Relaxed structures: Pnma TiSi(110) on Pnma Sr3SiO(100)

2 cells of TiSi(110) on 1 of Sr3SiO(100), with [1-10] along [001]; the film is strained by +0.8% and −4.3% in the plane and +0.9% along its normal. The learned potential PET-MAD placed the film on the substrate, for up to three pairs of terminations. DFT then relaxed up to 6 Å on each side of the interface, with the rest of the substrate held and the rest of the film rigid, and the same atoms of each slab alone.

The interface (14 O, 46 Si, 42 Sr and 32 Ti atoms), relaxed in r2SCAN+rVV10:
134
Lattice="7.1204 0 0 0 10.0566 0 0 0 50.4" pbc="T T F"
Sr 1.285 0.062 6.633
Sr 1.285 4.967 6.632
Sr 3.932 2.515 7.702
O 3.379 0.053 7.924
O 3.379 4.97 7.922
Sr 3.501 7.544 7.949
Si 0.223 7.542 8.065
Si 0.118 2.514 8.179
Sr 5.576 5.193 9.37
Sr 5.574 9.891 9.371
Sr 2.043 0.248 9.985
Sr 2.043 4.779 9.984
Si 3.635 7.543 11.337
O 7.112 0.012 11.48
Sr 6.735 2.515 11.467
O 7.113 5.014 11.48
Sr 0.329 7.543 11.451
Si 3.574 2.515 11.64
Sr 5.162 5.318 13.057
Sr 5.162 9.767 13.057
Sr 1.602 0.29 13.41
Sr 1.602 4.738 13.41
Si 7.096 7.543 14.893
O 3.56 0 15.01
Sr 3.958 2.514 14.966
O 3.56 5.028 15.01
Si 0.025 2.514 15.127
Sr 3.163 7.543 15.055
Sr 5.519 5.318 16.61
Sr 5.519 9.767 16.61
Sr 1.958 0.29 16.964
Sr 1.958 4.738 16.964
Si 3.585 7.543 18.447
Sr 6.723 2.514 18.52
O 0 0 18.564
O 0 5.028 18.564
Sr 0.398 7.543 18.608
Si 3.535 2.514 18.681
Sr 5.162 5.318 20.164
Sr 5.162 9.767 20.164
Sr 1.602 0.29 20.517
Sr 1.602 4.738 20.517
Si 7.096 7.543 22
O 3.56 0 22.117
Sr 3.958 2.514 22.073
O 3.56 5.028 22.117
Si 0.025 2.514 22.235
Sr 3.163 7.543 22.162
Sr 5.519 5.318 23.717
Sr 5.519 9.767 23.717
Sr 1.958 0.29 24.071
Sr 1.958 4.738 24.071
Si 3.527 7.547 25.46
Si 3.581 2.516 25.664
Sr 6.853 2.513 25.68
O 7.104 5.039 25.698
Sr 0.35 7.538 25.684
O 7.107 10.037 25.694
Sr 4.93 5.215 27.022
Sr 4.938 9.879 27.024
Sr 1.312 0.104 27.931
Sr 1.301 4.914 27.948
O 3.51 5.06 28.892
O 3.51 10.036 28.888
Sr 3.488 2.537 29.037
Sr 3.196 7.562 29.149
Si 6.988 7.525 29.262
Si 6.951 2.489 29.359
Sr 5.211 0.026 30.559
Sr 5.212 5.164 30.568
Ti 0.89 2.446 31.797
Ti 0.855 7.475 31.813
Si 0.492 4.933 32.234
Si 0.485 9.966 32.242
Si 3.486 2.531 32.374
Si 3.469 7.561 32.393
Ti 2.845 4.943 33.085
Ti 2.842 9.975 33.085
Ti 5.563 3.699 33.561
Ti 5.563 8.726 33.569
Si 4.949 1.133 33.664
Si 4.944 6.162 33.675
Si 0.85 3.59 34.135
Si 0.85 8.621 34.142
Ti 0.175 1.145 34.564
Ti 0.174 6.171 34.562
Ti 2.888 2.42 35.01
Ti 2.887 7.446 35.016
Si 2.201 5.005 35.491
Si 2.204 10.036 35.491
Si 5.267 2.449 35.73
Si 5.267 7.477 35.733
Ti 4.607 4.924 36.118
Ti 4.608 9.954 36.117
Ti 0.191 3.637 36.623
Ti 0.19 8.667 36.626
Si 6.647 1.056 37.039
Si 6.648 6.083 37.038
Si 2.6 3.569 37.33
Si 2.6 8.599 37.331
Ti 1.931 1.125 37.75
Ti 1.931 6.154 37.75
Ti 4.649 2.417 38.234
Ti 4.649 7.446 38.234
Si 3.958 5.004 38.653
Si 3.958 10.033 38.653
Si 7.04 2.489 38.914
Si 7.04 7.517 38.914
Ti 6.364 4.926 39.305
Ti 6.364 9.954 39.305
Ti 1.941 3.644 39.844
Ti 1.941 8.672 39.844
Si 1.275 1.093 40.234
Si 1.275 6.121 40.234
Si 4.318 3.551 40.48
Si 4.318 8.579 40.48
Ti 3.64 1.129 40.945
Ti 3.64 6.157 40.945
Ti 6.353 2.393 41.375
Ti 6.353 7.422 41.375
Si 5.697 4.954 41.757
Si 5.697 9.982 41.757
Si 1.549 2.447 42.322
Si 1.549 7.475 42.322
Ti 0.963 4.917 42.426
Ti 0.963 9.945 42.426
Ti 3.689 3.657 42.909
Ti 3.689 8.685 42.909
Si 2.975 1.061 43.566
Si 2.975 6.089 43.566
Ti 5.437 1.218 43.828
Si 6.141 3.726 43.76
Ti 5.437 6.246 43.828
Si 6.141 8.754 43.76

The strained slab of Pnma TiSi(110) alone (32 Si and 32 Ti atoms), relaxed in r2SCAN+rVV10:
64
Lattice="7.1204 0 0 0 10.0566 0 0 0 25.6" pbc="T T F"
Ti 1.014 2.329 6.93
Ti 1.014 7.357 6.93
Si 0.305 4.836 7.005
Si 0.305 9.865 7.005
Si 3.471 2.501 7.214
Si 3.471 7.529 7.214
Ti 2.759 4.912 7.844
Ti 2.759 9.94 7.844
Ti 5.499 3.662 8.331
Ti 5.499 8.69 8.331
Si 4.905 1.098 8.438
Si 4.905 6.127 8.438
Si 0.767 3.623 9.01
Si 0.767 8.651 9.01
Ti 0.123 1.154 9.365
Ti 0.123 6.183 9.365
Ti 2.812 2.412 9.841
Ti 2.812 7.44 9.841
Si 2.155 5.003 10.299
Si 2.155 10.031 10.299
Si 5.197 2.435 10.535
Si 5.197 7.463 10.535
Ti 4.547 4.913 10.933
Ti 4.547 9.941 10.933
Ti 0.119 3.639 11.454
Ti 0.119 8.667 11.454
Si 6.58 1.055 11.848
Si 6.58 6.083 11.848
Si 2.529 3.565 12.149
Si 2.529 8.594 12.149
Ti 1.859 1.12 12.562
Ti 1.859 6.149 12.562
Ti 4.578 2.412 13.047
Ti 4.578 7.44 13.047
Si 3.886 4.999 13.465
Si 3.886 10.027 13.465
Si 6.968 2.484 13.726
Si 6.968 7.512 13.726
Ti 6.292 4.92 14.117
Ti 6.292 9.949 14.117
Ti 1.869 3.639 14.657
Ti 1.869 8.667 14.657
Si 1.203 1.088 15.046
Si 1.203 6.116 15.046
Si 4.247 3.546 15.292
Si 4.247 8.574 15.292
Ti 3.568 1.124 15.757
Ti 3.568 6.152 15.757
Ti 6.281 2.388 16.187
Ti 6.281 7.417 16.187
Si 5.625 4.949 16.569
Si 5.625 9.977 16.569
Si 1.478 2.442 17.135
Si 1.478 7.47 17.135
Ti 0.891 4.911 17.238
Ti 0.891 9.94 17.238
Ti 3.617 3.652 17.722
Ti 3.617 8.68 17.722
Si 2.903 1.056 18.379
Si 2.903 6.084 18.379
Ti 5.365 1.212 18.64
Si 6.069 3.721 18.572
Ti 5.365 6.241 18.64
Si 6.069 8.749 18.572

The interface (14 O, 46 Si, 42 Sr and 32 Ti atoms), relaxed in r2SCAN+rVV10:
134
Lattice="7.1204 0 0 0 10.0566 0 0 0 50.4" pbc="T T F"
Sr 1.285 0.062 6.56
Sr 1.285 4.967 6.559
Sr 3.932 2.515 7.63
O 3.379 4.97 7.849
O 3.379 0.053 7.851
Sr 3.501 7.544 7.876
Si 0.223 7.542 7.992
Si 0.118 2.514 8.107
Sr 5.576 5.193 9.297
Sr 5.574 9.891 9.298
Sr 2.043 0.248 9.912
Sr 2.043 4.779 9.912
Si 3.635 7.543 11.264
O 7.112 0.012 11.408
Sr 6.735 2.515 11.395
O 7.113 5.014 11.407
Sr 0.329 7.543 11.379
Si 3.574 2.515 11.568
Sr 5.162 5.318 12.984
Sr 5.162 9.767 12.984
Sr 1.602 0.29 13.338
Sr 1.602 4.738 13.338
Si 7.096 7.543 14.821
O 3.56 0 14.938
Sr 3.958 2.514 14.893
O 3.56 5.028 14.938
Sr 3.163 7.543 14.982
Si 0.025 2.514 15.055
Sr 5.519 5.318 16.538
Sr 5.519 9.767 16.538
Sr 1.958 0.29 16.891
Sr 1.958 4.738 16.891
Sr 6.723 2.514 18.447
Si 3.585 7.543 18.374
O 0 0 18.491
O 0 5.028 18.491
Sr 0.398 7.543 18.536
Si 3.535 2.514 18.608
Sr 5.162 5.318 20.091
Sr 5.162 9.767 20.091
Sr 1.602 0.29 20.445
Sr 1.602 4.738 20.445
Si 7.096 7.543 21.928
O 3.56 0 22.045
Sr 3.958 2.514 22.001
O 3.56 5.028 22.045
Sr 3.163 7.543 22.089
Si 0.025 2.514 22.162
Sr 5.519 5.318 23.645
Sr 5.519 9.767 23.645
Sr 1.958 0.29 23.999
Sr 1.958 4.738 23.999
Si 3.521 7.524 25.379
Si 3.591 2.503 25.586
Sr 6.878 2.504 25.613
O 7.112 5.04 25.631
Sr 0.357 7.538 25.601
O 7.108 10.032 25.636
Sr 4.921 5.175 26.926
Sr 4.914 9.844 26.926
Sr 1.301 0.063 27.9
Sr 1.308 4.939 27.876
O 3.541 5.045 28.789
O 3.538 10.031 28.788
Sr 3.399 2.483 28.985
Sr 3.194 7.496 29.125
Si 6.94 7.516 29.19
Si 6.947 2.505 29.286
Sr 5.234 4.971 30.485
Sr 5.231 9.95 30.481
Si 1.089 3.995 31.137
Si 1.085 9.035 31.153
Ti 0.504 1.576 31.735
Ti 0.505 6.61 31.739
Si 2.543 0.329 32.532
Ti 3.016 2.804 32.54
Si 2.543 5.357 32.523
Ti 3.012 7.831 32.554
Si 5.486 2.811 32.804
Si 5.484 7.834 32.805
Ti 4.808 0.279 33.589
Ti 4.806 5.306 33.588
Ti 0.395 4.087 33.752
Ti 0.392 9.114 33.752
Si 6.861 1.503 34.23
Si 6.86 6.528 34.231
Si 2.746 4.064 34.631
Si 2.745 9.094 34.637
Ti 2.116 1.575 34.976
Ti 2.115 6.602 34.973
Ti 4.826 2.855 35.438
Ti 4.825 7.883 35.44
Si 4.131 0.421 35.954
Si 4.13 5.449 35.953
Si 0.118 2.921 36.125
Si 0.118 7.949 36.125
Ti 6.548 0.343 36.557
Ti 6.548 5.371 36.557
Ti 2.15 4.08 37.082
Ti 2.15 9.108 37.082
Si 1.467 1.491 37.498
Si 1.467 6.519 37.498
Si 4.531 3.997 37.778
Si 4.531 9.025 37.778
Ti 3.84 1.557 38.194
Ti 3.84 6.585 38.194
Ti 6.57 2.845 38.658
Ti 6.57 7.873 38.658
Si 5.886 0.409 39.069
Si 5.886 5.438 39.069
Si 1.833 2.935 39.349
Si 1.833 7.963 39.349
Ti 1.148 0.339 39.798
Ti 1.148 5.367 39.798
Ti 3.867 4.086 40.277
Ti 3.867 9.115 40.277
Si 3.187 1.533 40.653
Si 3.187 6.561 40.653
Si 6.267 4.02 40.933
Si 6.267 9.048 40.933
Ti 5.574 1.572 41.329
Ti 5.574 6.6 41.329
Ti 1.143 2.822 41.789
Ti 1.143 7.851 41.789
Si 0.462 0.35 42.407
Si 0.462 5.378 42.407
Si 3.45 2.827 42.747
Si 3.45 7.855 42.747
Ti 2.921 0.286 42.799
Ti 2.921 5.314 42.799
Ti 5.528 4.059 43.308
Ti 5.528 9.088 43.308
Si 5.05 1.54 43.897
Si 5.05 6.568 43.897

The strained slab of Pnma TiSi(110) alone (32 Si and 32 Ti atoms), relaxed in r2SCAN+rVV10:
64
Lattice="7.1204 0 0 0 10.0566 0 0 0 25.6" pbc="T T F"
Si 0.861 4.025 6.523
Si 0.861 9.053 6.523
Ti 0.352 1.518 7.1
Ti 0.352 6.547 7.1
Ti 2.973 2.779 7.61
Ti 2.973 7.808 7.61
Si 2.453 0.305 7.659
Si 2.453 5.333 7.659
Si 5.426 2.867 8.016
Si 5.426 7.896 8.016
Ti 4.753 0.312 8.624
Ti 4.753 5.34 8.624
Ti 0.325 4.092 9.075
Ti 0.325 9.12 9.075
Si 6.752 1.507 9.482
Si 6.752 6.535 9.482
Si 2.721 4.035 9.761
Si 2.721 9.063 9.761
Ti 2.044 1.556 10.132
Ti 2.044 6.585 10.132
Ti 4.76 2.839 10.627
Ti 4.76 7.867 10.627
Si 4.083 0.396 11.082
Si 4.083 5.424 11.082
Si 0.049 2.906 11.344
Si 0.049 7.934 11.344
Ti 6.487 0.315 11.749
Ti 6.487 5.343 11.749
Ti 2.096 4.06 12.248
Ti 2.096 9.088 12.248
Si 1.412 1.47 12.664
Si 1.412 6.499 12.664
Si 4.477 3.977 12.944
Si 4.477 9.005 12.944
Ti 3.785 1.536 13.361
Ti 3.785 6.565 13.361
Ti 6.516 2.825 13.825
Ti 6.516 7.853 13.825
Si 5.832 0.389 14.236
Si 5.832 5.417 14.236
Si 1.779 2.914 14.516
Si 1.779 7.943 14.516
Ti 1.094 0.319 14.965
Ti 1.094 5.347 14.965
Ti 3.812 4.066 15.444
Ti 3.812 9.094 15.444
Si 3.132 1.512 15.82
Si 3.132 6.541 15.82
Si 6.213 3.999 16.099
Si 6.213 9.028 16.099
Ti 5.519 1.551 16.495
Ti 5.519 6.58 16.495
Ti 1.089 2.802 16.956
Ti 1.089 7.83 16.956
Si 0.407 0.33 17.574
Si 0.407 5.358 17.574
Si 3.395 2.807 17.914
Si 3.395 7.835 17.914
Ti 2.866 0.266 17.965
Ti 2.866 5.294 17.965
Ti 5.473 4.039 18.475
Ti 5.473 9.067 18.475
Si 4.995 1.519 19.064
Si 4.995 6.548 19.064
